Relaxed surfaces of CuMg5O6 (C2/m)

Miller indices refer to the conventional cell with roughly a = 5.3 Å, b = 8.9 Å, c = 5.3 Å, beta = 112.2°. A slab's termination, or an adsorbate's site, needn't be the most stable one. Unless it was free, the lattice is the bulk crystal's, which may come from another functional.

A (10-1) slab with OH added as an adsorbate (8 Cu, 1 H, 40 Mg and 49 O atoms, net moment 0.1 μB), relaxed in r2SCAN with the first 48 atoms held:
98
Lattice="8.7955 0 0 0 11.7226 0 0 0 21.1179" pbc="T T F"
O 0 0.007 5.847
O 0 5.868 5.847
Cu 4.398 1.47 5.985
Cu 4.398 7.331 5.985
O 2.953 0.027 6.059
O 5.842 0.027 6.059
Mg 1.461 1.455 6.083
Mg 7.334 1.455 6.083
O 0 2.937 6.096
O 2.94 2.914 6.064
O 5.855 2.914 6.064
Mg 1.441 4.421 6.089
Mg 4.398 4.402 6.079
Mg 7.354 4.421 6.089
O 2.953 5.888 6.059
O 5.842 5.888 6.059
Mg 1.461 7.317 6.083
Mg 7.334 7.317 6.083
O 0 8.798 6.096
O 2.94 8.776 6.064
O 5.855 8.776 6.064
Mg 1.441 10.282 6.089
Mg 4.398 10.263 6.079
Mg 7.354 10.282 6.089
O 4.398 4.399 8.119
O 4.398 10.261 8.119
Cu 0 0.007 8.215
Mg 2.963 0.011 8.221
Mg 5.833 0.011 8.221
O 1.463 1.445 8.224
O 7.333 1.445 8.224
Mg 0 2.936 8.203
Mg 2.973 2.929 8.217
Mg 5.822 2.929 8.217
O 1.463 4.43 8.204
O 7.333 4.43 8.204
Cu 0 5.869 8.215
Mg 2.963 5.872 8.221
Mg 5.833 5.872 8.221
O 1.463 7.306 8.224
O 7.333 7.306 8.224
Mg 0 8.797 8.203
Mg 2.973 8.791 8.217
Mg 5.822 8.791 8.217
O 1.463 10.291 8.204
O 7.333 10.291 8.204
O 4.398 1.469 8.374
O 4.398 7.331 8.374
O 8.793 2.938 10.237
O 0.004 8.806 10.22
O 5.852 5.822 10.336
O 5.848 8.847 10.299
Mg 1.42 1.479 10.403
Mg 4.401 1.471 10.416
Mg 7.376 1.479 10.402
O 2.949 2.97 10.381
O 5.859 2.967 10.387
Mg 1.434 4.391 10.384
Cu 4.42 4.43 10.429
Mg 7.341 4.419 10.424
O 2.933 5.822 10.37
O 0.006 5.857 10.429
Mg 1.422 7.345 10.382
Mg 4.434 7.336 10.415
Mg 7.341 7.346 10.404
O 2.933 8.843 10.35
Cu 4.419 10.235 10.428
Mg 7.341 10.226 10.435
Mg 1.43 10.258 10.388
O 2.947 11.696 10.402
O 5.859 11.698 10.409
O 8.789 0.003 10.487
O 4.334 7.339 12.401
O 7.428 7.372 12.415
O 1.458 1.494 12.535
O 4.4 1.473 12.518
O 7.34 1.497 12.536
Mg 2.929 2.952 12.519
Mg 5.874 2.97 12.522
O 1.449 4.385 12.528
Mg 0.002 5.876 12.501
Mg 2.953 5.875 12.48
O 1.46 7.35 12.495
Mg 2.936 8.795 12.493
O 1.453 10.246 12.538
Mg 2.946 11.713 12.513
Mg 5.852 11.696 12.517
Mg 8.793 11.72 12.544
Cu 8.794 2.95 12.635
O 7.358 4.393 12.584
Cu 0.006 8.796 12.598
O 7.341 10.237 12.602
O 4.4 4.412 12.671
O 4.397 10.257 12.672
Mg 5.828 5.992 12.94
Mg 5.873 8.685 12.959
O 5.78 7.309 14.524
H 6.415 7.304 15.241

A (10-1) slab with OH added as an adsorbate (8 Cu, 1 H, 40 Mg and 49 O atoms, net moment 1 μB), relaxed in r2SCAN with the first 48 atoms held:
98
Lattice="8.7955 0 0 0 11.7226 0 0 0 21.1179" pbc="T T F"
O 0 0.007 5.847
O 0 5.868 5.847
Cu 4.398 1.47 5.985
Cu 4.398 7.331 5.985
O 2.953 0.027 6.059
O 5.842 0.027 6.059
Mg 1.461 1.455 6.083
Mg 7.334 1.455 6.083
O 0 2.937 6.096
O 2.94 2.914 6.064
O 5.855 2.914 6.064
Mg 1.441 4.421 6.089
Mg 4.398 4.402 6.079
Mg 7.354 4.421 6.089
O 2.953 5.888 6.059
O 5.842 5.888 6.059
Mg 1.461 7.317 6.083
Mg 7.334 7.317 6.083
O 0 8.798 6.096
O 2.94 8.776 6.064
O 5.855 8.776 6.064
Mg 1.441 10.282 6.089
Mg 4.398 10.263 6.079
Mg 7.354 10.282 6.089
O 4.398 4.399 8.119
O 4.398 10.261 8.119
Cu 0 0.007 8.215
Mg 2.963 0.011 8.221
Mg 5.833 0.011 8.221
O 1.463 1.445 8.224
O 7.333 1.445 8.224
Mg 0 2.936 8.203
Mg 2.973 2.929 8.217
Mg 5.822 2.929 8.217
O 1.463 4.43 8.204
O 7.333 4.43 8.204
Cu 0 5.869 8.215
Mg 2.963 5.872 8.221
Mg 5.833 5.872 8.221
O 1.463 7.306 8.224
O 7.333 7.306 8.224
Mg 0 8.797 8.203
Mg 2.973 8.791 8.217
Mg 5.822 8.791 8.217
O 1.463 10.291 8.204
O 7.333 10.291 8.204
O 4.398 1.469 8.374
O 4.398 7.331 8.374
O 0 2.946 10.247
O 0 8.793 10.247
O 2.948 5.817 10.347
O 5.847 5.817 10.348
Mg 1.414 1.47 10.381
Mg 4.398 1.455 10.401
Mg 7.382 1.47 10.381
O 2.939 2.968 10.351
O 5.857 2.968 10.351
Mg 1.438 4.42 10.415
Cu 4.398 4.419 10.373
Mg 7.358 4.42 10.415
Mg 1.436 7.335 10.426
Mg 4.398 7.322 10.416
Mg 7.36 7.335 10.426
O 2.926 8.833 10.37
O 5.869 8.833 10.37
Mg 1.433 10.252 10.39
Cu 4.398 10.255 10.395
Mg 7.362 10.252 10.39
O 2.933 11.707 10.404
O 5.862 11.707 10.404
O 0 0.005 10.485
O 0 5.872 10.523
O 4.398 4.357 12.321
O 4.398 7.406 12.415
Mg 0 0.001 12.523
O 1.455 1.493 12.525
O 4.398 1.49 12.508
O 7.341 1.493 12.525
Mg 2.904 2.933 12.463
Mg 5.891 2.933 12.462
Mg 2.946 8.827 12.52
Mg 5.85 8.827 12.52
O 1.445 10.249 12.548
O 7.35 10.249 12.548
Mg 2.955 11.71 12.52
Mg 5.841 11.71 12.52
Cu 0 2.946 12.647
O 1.462 4.38 12.594
O 7.334 4.38 12.594
Mg 0 5.873 12.56
O 1.463 7.361 12.578
O 7.333 7.361 12.578
Cu 0 8.801 12.648
Mg 3.029 5.903 12.843
Mg 5.767 5.903 12.841
O 4.398 10.291 12.759
O 4.397 5.762 14.419
H 4.398 5.162 15.166

A (10-1) slab (8 Cu, 40 Mg and 48 O atoms), relaxed in r2SCAN with the first 48 atoms held:
96
Lattice="8.7955 0 0 0 11.7226 0 0 0 21.1179" pbc="T T F"
O 0 0.007 5.847
O 0 5.868 5.847
Cu 4.398 1.47 5.985
Cu 4.398 7.331 5.985
O 2.953 0.027 6.059
O 5.842 0.027 6.059
Mg 1.461 1.455 6.083
Mg 7.334 1.455 6.083
O 0 2.937 6.096
O 2.94 2.914 6.064
O 5.855 2.914 6.064
Mg 1.441 4.421 6.089
Mg 4.398 4.402 6.079
Mg 7.354 4.421 6.089
O 2.953 5.888 6.059
O 5.842 5.888 6.059
Mg 1.461 7.317 6.083
Mg 7.334 7.317 6.083
O 0 8.798 6.096
O 2.94 8.776 6.064
O 5.855 8.776 6.064
Mg 1.441 10.282 6.089
Mg 4.398 10.263 6.079
Mg 7.354 10.282 6.089
O 4.398 4.399 8.119
O 4.398 10.261 8.119
Cu 0 0.007 8.215
Mg 2.963 0.011 8.221
Mg 5.833 0.011 8.221
O 1.463 1.445 8.224
O 7.333 1.445 8.224
Mg 0 2.936 8.203
Mg 2.973 2.929 8.217
Mg 5.822 2.929 8.217
O 1.463 4.43 8.204
O 7.333 4.43 8.204
Cu 0 5.869 8.215
Mg 2.963 5.872 8.221
Mg 5.833 5.872 8.221
O 1.463 7.306 8.224
O 7.333 7.306 8.224
Mg 0 8.797 8.203
Mg 2.973 8.791 8.217
Mg 5.822 8.791 8.217
O 1.463 10.291 8.204
O 7.333 10.291 8.204
O 4.398 1.469 8.374
O 4.398 7.331 8.374
O 0 2.939 10.242
O 0 8.801 10.242
Mg 1.425 1.48 10.4
Mg 4.398 1.473 10.413
Mg 7.371 1.48 10.4
O 2.936 2.964 10.392
O 5.86 2.964 10.392
Mg 1.435 4.398 10.396
Cu 4.398 4.401 10.402
Mg 7.361 4.398 10.396
O 2.935 5.84 10.413
O 5.861 5.84 10.414
Mg 1.425 7.341 10.4
Mg 4.398 7.334 10.413
Mg 7.371 7.341 10.4
O 2.935 8.826 10.391
O 5.86 8.826 10.391
Mg 1.435 10.26 10.396
Cu 4.398 10.263 10.403
Mg 7.361 10.26 10.396
O 2.935 11.702 10.413
O 5.861 11.702 10.413
O 0 0.01 10.5
O 0 5.871 10.5
Mg 0 0.007 12.537
O 4.398 1.472 12.52
Mg 2.937 2.954 12.535
Mg 5.859 2.954 12.535
Mg 2.956 5.849 12.528
Mg 5.84 5.849 12.527
Mg 0 5.868 12.537
O 4.398 7.333 12.519
Mg 2.937 8.815 12.535
Mg 5.858 8.815 12.534
Mg 2.956 11.711 12.527
Mg 5.839 11.711 12.527
O 1.457 1.495 12.553
O 7.338 1.495 12.553
Cu 0 2.94 12.633
O 1.445 4.382 12.558
O 7.351 4.381 12.558
O 1.458 7.356 12.552
O 7.338 7.356 12.552
Cu 0 8.8 12.633
O 1.445 10.243 12.558
O 7.351 10.243 12.558
O 4.398 4.402 12.773
O 4.398 10.264 12.772

A (10-1) slab (8 Cu, 40 Mg and 48 O atoms), relaxed in HSE06+D4 with the first 48 atoms held:
96
Lattice="8.7955 0 0 0 11.7226 0 0 0 21.1179" pbc="T T F"
O 0 0.007 5.847
O 0 5.868 5.847
Cu 4.398 1.47 5.985
Cu 4.398 7.331 5.985
O 2.953 0.027 6.059
O 5.842 0.027 6.059
Mg 1.461 1.455 6.083
Mg 7.334 1.455 6.083
O 0 2.937 6.096
O 2.94 2.914 6.064
O 5.855 2.914 6.064
Mg 1.441 4.421 6.089
Mg 4.398 4.402 6.079
Mg 7.354 4.421 6.089
O 2.953 5.888 6.059
O 5.842 5.888 6.059
Mg 1.461 7.317 6.083
Mg 7.334 7.317 6.083
O 0 8.798 6.096
O 2.94 8.776 6.064
O 5.855 8.776 6.064
Mg 1.441 10.282 6.089
Mg 4.398 10.263 6.079
Mg 7.354 10.282 6.089
O 4.398 4.399 8.119
O 4.398 10.261 8.119
Cu 0 0.007 8.215
Mg 2.963 0.011 8.221
Mg 5.833 0.011 8.221
O 1.463 1.445 8.224
O 7.333 1.445 8.224
Mg 0 2.936 8.203
Mg 2.973 2.929 8.217
Mg 5.822 2.929 8.217
O 1.463 4.43 8.204
O 7.333 4.43 8.204
Cu 0 5.869 8.215
Mg 2.963 5.872 8.221
Mg 5.833 5.872 8.221
O 1.463 7.306 8.224
O 7.333 7.306 8.224
Mg 0 8.797 8.203
Mg 2.973 8.791 8.217
Mg 5.822 8.791 8.217
O 1.463 10.291 8.204
O 7.333 10.291 8.204
O 4.398 1.469 8.374
O 4.398 7.331 8.374
O 0 2.939 10.229
O 0 8.8 10.229
Mg 1.43 1.479 10.37
Mg 4.398 1.472 10.39
Mg 7.365 1.479 10.37
O 2.937 2.965 10.364
O 5.859 2.965 10.364
Mg 1.438 4.398 10.367
Cu 4.398 4.402 10.376
Mg 7.358 4.398 10.367
O 2.936 5.839 10.383
O 5.859 5.839 10.383
Mg 1.43 7.34 10.37
Mg 4.398 7.334 10.39
Mg 7.365 7.34 10.37
O 2.937 8.826 10.364
O 5.859 8.826 10.364
Mg 1.438 10.259 10.367
Cu 4.398 10.263 10.376
Mg 7.358 10.259 10.367
O 2.936 11.7 10.383
O 5.859 11.7 10.383
O 0 0.009 10.46
O 0 5.87 10.46
Mg 0 0.007 12.484
O 1.457 1.495 12.509
O 4.398 1.471 12.482
O 7.339 1.495 12.509
Mg 2.936 2.952 12.482
Mg 5.86 2.952 12.482
O 1.445 4.382 12.515
O 7.351 4.382 12.515
Mg 0 5.868 12.484
Mg 2.952 5.851 12.477
Mg 5.844 5.851 12.477
O 4.398 7.333 12.482
O 1.457 7.356 12.509
O 7.339 7.356 12.509
Mg 2.936 8.814 12.482
Mg 5.86 8.814 12.482
O 1.445 10.243 12.515
O 7.351 10.243 12.515
Mg 2.952 11.712 12.477
Mg 5.844 11.712 12.477
Cu 0 2.94 12.574
Cu 0 8.801 12.574
O 4.398 4.403 12.704
O 4.398 10.264 12.704

A (10-1) slab with OH added as an adsorbate (8 Cu, 1 H, 40 Mg and 49 O atoms, net moment 1 μB), relaxed in HSE06+D4 with the first 48 atoms held:
98
Lattice="8.7955 0 0 0 11.7226 0 0 0 21.1179" pbc="T T F"
O 0 0.007 5.847
O 0 5.868 5.847
Cu 4.398 1.47 5.985
Cu 4.398 7.331 5.985
O 2.953 0.027 6.059
O 5.842 0.027 6.059
Mg 1.461 1.455 6.083
Mg 7.334 1.455 6.083
O 0 2.937 6.096
O 2.94 2.914 6.064
O 5.855 2.914 6.064
Mg 1.441 4.421 6.089
Mg 4.398 4.402 6.079
Mg 7.354 4.421 6.089
O 2.953 5.888 6.059
O 5.842 5.888 6.059
Mg 1.461 7.317 6.083
Mg 7.334 7.317 6.083
O 0 8.798 6.096
O 2.94 8.776 6.064
O 5.855 8.776 6.064
Mg 1.441 10.282 6.089
Mg 4.398 10.263 6.079
Mg 7.354 10.282 6.089
O 4.398 4.399 8.119
O 4.398 10.261 8.119
Cu 0 0.007 8.215
Mg 2.963 0.011 8.221
Mg 5.833 0.011 8.221
O 1.463 1.445 8.224
O 7.333 1.445 8.224
Mg 0 2.936 8.203
Mg 2.973 2.929 8.217
Mg 5.822 2.929 8.217
O 1.463 4.43 8.204
O 7.333 4.43 8.204
Cu 0 5.869 8.215
Mg 2.963 5.872 8.221
Mg 5.833 5.872 8.221
O 1.463 7.306 8.224
O 7.333 7.306 8.224
Mg 0 8.797 8.203
Mg 2.973 8.791 8.217
Mg 5.822 8.791 8.217
O 1.463 10.291 8.204
O 7.333 10.291 8.204
O 4.398 1.469 8.374
O 4.398 7.331 8.374
O 0 2.945 10.235
O 0 8.793 10.235
O 2.946 2.975 10.327
O 5.85 2.975 10.327
Cu 4.398 4.419 10.343
O 2.957 5.809 10.33
O 5.838 5.809 10.33
O 2.926 8.834 10.345
O 5.87 8.834 10.345
Mg 1.417 1.468 10.353
Mg 4.398 1.455 10.38
Mg 7.378 1.468 10.353
Mg 1.442 4.421 10.389
Mg 7.354 4.42 10.389
Mg 1.44 7.336 10.398
Mg 4.398 7.321 10.392
Mg 7.355 7.336 10.399
Mg 1.436 10.252 10.362
Cu 4.398 10.255 10.369
Mg 7.36 10.252 10.362
O 2.933 11.709 10.377
O 5.862 11.709 10.377
O 0 0.004 10.451
O 0 5.872 10.486
O 4.398 4.35 12.273
Mg 2.901 2.93 12.415
Mg 5.895 2.929 12.415
O 4.398 7.413 12.375
Mg 0 -0.001 12.472
O 1.454 1.492 12.482
O 4.398 1.492 12.472
O 7.342 1.492 12.482
O 1.461 4.376 12.549
O 7.335 4.376 12.549
Mg 0 5.872 12.508
O 1.462 7.36 12.533
O 7.333 7.36 12.533
Mg 2.945 8.826 12.467
Mg 5.851 8.826 12.467
O 1.445 10.249 12.505
O 7.35 10.249 12.505
Mg 2.95 11.711 12.47
Mg 5.845 11.711 12.47
Cu 0 2.947 12.59
Cu 0 8.8 12.592
O 4.398 10.294 12.691
Mg 3.03 5.91 12.792
Mg 5.766 5.909 12.79
O 4.397 5.759 14.357
H 4.398 5.16 15.101
